Relaxed structures: MgHfF6

In MgHfF6, every Hf atom was replaced by Ti, Zr or Sn. Each began in the structure of MgHfF6, and the atoms and the lattice relaxed within its symmetry.

MgHfF6 (Fm-3m), relaxed in PBEsol (Quantum ESPRESSO):
{"group": "Fm-3m", "cell": {"a": 7.961}, "sites": [["F", "24e", 0, 0, 0.2495], ["Hf", "4b", 0, 0, 0.5], ["Mg", "4a", 0, 0, 0]]}

MgHfF6 (Fm-3m), relaxed in r2SCAN (VASP):
{"group": "Fm-3m", "cell": {"a": 7.911}, "sites": [["F", "24e", 0, 0, 0.2487], ["Hf", "4b", 0, 0, 0.5], ["Mg", "4a", 0, 0, 0]]}

MgHfF6 (Fm-3m), relaxed in LDA (GPAW):
{"group": "Fm-3m", "cell": {"a": 7.85}, "sites": [["F", "24e", 0, 0, 0.2479], ["Hf", "4b", 0, 0, 0.5], ["Mg", "4a", 0, 0, 0]]}

MgHfF6 (Fm-3m), relaxed in TM (VASP):
{"group": "Fm-3m", "cell": {"a": 7.923}, "sites": [["F", "24e", 0, 0, 0.2483], ["Hf", "4b", 0, 0, 0.5], ["Mg", "4a", 0, 0, 0]]}

MgHfF6 (Fm-3m), relaxed in SCAN (GPAW):
{"group": "Fm-3m", "cell": {"a": 7.905}, "sites": [["F", "24e", 0, 0, 0.2482], ["Hf", "4b", 0, 0, 0.5], ["Mg", "4a", 0, 0, 0]]}

MgTiF6 (Fm-3m), relaxed in LDA (GPAW):
{"group": "Fm-3m", "cell": {"a": 7.59}, "sites": [["F", "24e", 0, 0, 0.2561], ["Mg", "4a", 0, 0, 0], ["Ti", "4b", 0, 0, 0.5]]}

MgTiF6 (Fm-3m), relaxed in TM (VASP):
{"group": "Fm-3m", "cell": {"a": 7.695}, "sites": [["F", "24e", 0, 0, 0.2556], ["Mg", "4a", 0, 0, 0], ["Ti", "4b", 0, 0, 0.5]]}

MgTiF6 (Fm-3m), relaxed in SCAN (GPAW):
{"group": "Fm-3m", "cell": {"a": 7.65}, "sites": [["F", "24e", 0, 0, 0.2563], ["Mg", "4a", 0, 0, 0], ["Ti", "4b", 0, 0, 0.5]]}

MgZrF6 (Fm-3m), relaxed in LDA (GPAW):
{"group": "Fm-3m", "cell": {"a": 7.851}, "sites": [["F", "24e", 0, 0, 0.248], ["Mg", "4a", 0, 0, 0], ["Zr", "4b", 0, 0, 0.5]]}

MgZrF6 (Fm-3m), relaxed in TM (VASP):
{"group": "Fm-3m", "cell": {"a": 7.975}, "sites": [["F", "24e", 0, 0, 0.2469], ["Mg", "4a", 0, 0, 0], ["Zr", "4b", 0, 0, 0.5]]}

MgZrF6 (Fm-3m), relaxed in SCAN (GPAW):
{"group": "Fm-3m", "cell": {"a": 7.921}, "sites": [["F", "24e", 0, 0, 0.2478], ["Mg", "4a", 0, 0, 0], ["Zr", "4b", 0, 0, 0.5]]}

MgSnF6 (Fm-3m), unstable to distortion according to a learned potential, relaxed in LDA (GPAW):
{"group": "Fm-3m", "cell": {"a": 7.774}, "sites": [["F", "24e", 0, 0, 0.2499], ["Mg", "4a", 0, 0, 0], ["Sn", "4b", 0, 0, 0.5]]}

MgSnF6 (Fm-3m), unstable to distortion according to a learned potential, relaxed in TM (VASP):
{"group": "Fm-3m", "cell": {"a": 7.893}, "sites": [["F", "24e", 0, 0, 0.249], ["Mg", "4a", 0, 0, 0], ["Sn", "4b", 0, 0, 0.5]]}

MgTiF6 (Fm-3m), held on the lattice of MgHfF6, relaxed in HSE06 (VASP):
{"group": "Fm-3m", "cell": {"a": 7.942}, "sites": [["F", "24e", 0, 0, 0.2618], ["Mg", "4a", 0, 0, 0], ["Ti", "4b", 0, 0, 0.5]]}

MgTiF6 (Fm-3m), held on the lattice of MgHfF6, relaxed in PBEsol (Quantum ESPRESSO):
{"group": "Fm-3m", "cell": {"a": 7.961}, "sites": [["F", "24e", 0, 0, 0.2621], ["Mg", "4a", 0, 0, 0], ["Ti", "4b", 0, 0, 0.5]]}

MgTiF6 (Fm-3m), held on the lattice of MgHfF6, relaxed in r2SCAN (VASP):
{"group": "Fm-3m", "cell": {"a": 7.911}, "sites": [["F", "24e", 0, 0, 0.26], ["Mg", "4a", 0, 0, 0], ["Ti", "4b", 0, 0, 0.5]]}

MgTiF6 (Fm-3m), held on the lattice of MgHfF6, relaxed in LDA (GPAW):
{"group": "Fm-3m", "cell": {"a": 7.85}, "sites": [["F", "24e", 0, 0, 0.2603], ["Mg", "4a", 0, 0, 0], ["Ti", "4b", 0, 0, 0.5]]}

MgTiF6 (Fm-3m), held on the lattice of MgHfF6, relaxed in TM (VASP):
{"group": "Fm-3m", "cell": {"a": 7.923}, "sites": [["F", "24e", 0, 0, 0.2592], ["Mg", "4a", 0, 0, 0], ["Ti", "4b", 0, 0, 0.5]]}

MgTiF6 (Fm-3m), held on the lattice of MgHfF6, relaxed in SCAN (GPAW):
{"group": "Fm-3m", "cell": {"a": 7.905}, "sites": [["F", "24e", 0, 0, 0.2604], ["Mg", "4a", 0, 0, 0], ["Ti", "4b", 0, 0, 0.5]]}
